Relaxed crystal structures

Tl3FeCl5 (I4/mcm), relaxed in r2SCAN:
{"group": "I4/mcm", "cell": {"a": 8.401, "c": 14.499}, "sites": [["Tl", "4a", 0, 0, 0.25], ["Tl", "8h", 0.1592, 0.6592, 0], ["Fe", "4b", 0, 0.5, 0.25], ["Cl", "4c", 0, 0, 0], ["Cl", "16l", 0.1543, 0.6543, 0.3444]]}

FeCl2 (R-3m), relaxed in r2SCAN:
{"group": "R-3m", "cell": {"a": 3.571, "c": 18.244}, "sites": [["Fe", "3a", 0, 0, 0], ["Cl", "6c", 0, 0, 0.2582]]}

Fe3Cl8 (C2), relaxed in r2SCAN:
{"group": "C2", "cell": {"a": 12.424, "b": 7.474, "c": 6.19, "beta": 110.73}, "sites": [["Fe", "2a", 0, 0, 0], ["Fe", "4c", 0.1874, 0.2407, 0.6415], ["Cl", "4c", 0.1256, 0.2242, 0.2539], ["Cl", "4c", 0.3797, 0.2537, 0.7621], ["Cl", "4c", 0.1239, -0.005, 0.763], ["Cl", "4c", 0.1234, 0.4781, 0.7436]]}

Fe3Cl8 (P1), relaxed in r2SCAN:
{"group": "P1", "cell": {"a": 6.201, "b": 6.379, "c": 7.284, "alpha": 89.12, "beta": 107.93, "gamma": 100.56}, "sites": [["Fe", "1a", 0, 0, 0], ["Fe", "1a", 0.3565, 0.0472, 0.5943], ["Fe", "1a", 0.6352, 0.4294, 0.1514], ["Cl", "1a", 0.2262, 0.8622, 0.8135], ["Cl", "1a", 0.7435, 0.0939, 0.6939], ["Cl", "1a", 0.2564, 0.3513, 0.5658], ["Cl", "1a", 0.2434, 0.8768, 0.3034], ["Cl", "1a", 0.7582, 0.6347, 0.9399], ["Cl", "1a", 0.2475, 0.3503, 0.0513], ["Cl", "1a", 0.7592, 0.1201, 0.1737], ["Cl", "1a", 0.7446, 0.5949, 0.4257]]}

Fe3Br2Cl6 (P1), relaxed in r2SCAN:
{"group": "P1", "cell": {"a": 6.258, "b": 6.486, "c": 7.392, "alpha": 88.83, "beta": 108.12, "gamma": 100.7}, "sites": [["Fe", "1a", 0, 0, 0], ["Fe", "1a", 0.3561, 0.0393, 0.5958], ["Fe", "1a", 0.6312, 0.4246, 0.141], ["Cl", "1a", 0.227, 0.8638, 0.8166], ["Cl", "1a", 0.741, 0.0861, 0.6954], ["Br", "1a", 0.2519, 0.3583, 0.5664], ["Cl", "1a", 0.2429, 0.8821, 0.3037], ["Cl", "1a", 0.7622, 0.637, 0.942], ["Cl", "1a", 0.2455, 0.3447, 0.0487], ["Cl", "1a", 0.7576, 0.1215, 0.1661], ["Br", "1a", 0.7442, 0.5986, 0.4284]]}

Fe3Br6Cl2 (P1), relaxed in r2SCAN:
{"group": "P1", "cell": {"a": 6.539, "b": 6.696, "c": 7.618, "alpha": 89.32, "beta": 107.89, "gamma": 100.62}, "sites": [["Fe", "1a", 0, 0, 0], ["Fe", "1a", 0.3575, 0.0545, 0.5927], ["Fe", "1a", 0.6385, 0.4296, 0.1549], ["Br", "1a", 0.2252, 0.8575, 0.8097], ["Br", "1a", 0.7481, 0.1017, 0.6888], ["Cl", "1a", 0.2605, 0.3435, 0.5631], ["Br", "1a", 0.2435, 0.8675, 0.3027], ["Br", "1a", 0.7521, 0.6298, 0.9306], ["Br", "1a", 0.247, 0.356, 0.053], ["Br", "1a", 0.7593, 0.1142, 0.1804], ["Cl", "1a", 0.7449, 0.5905, 0.4171]]}
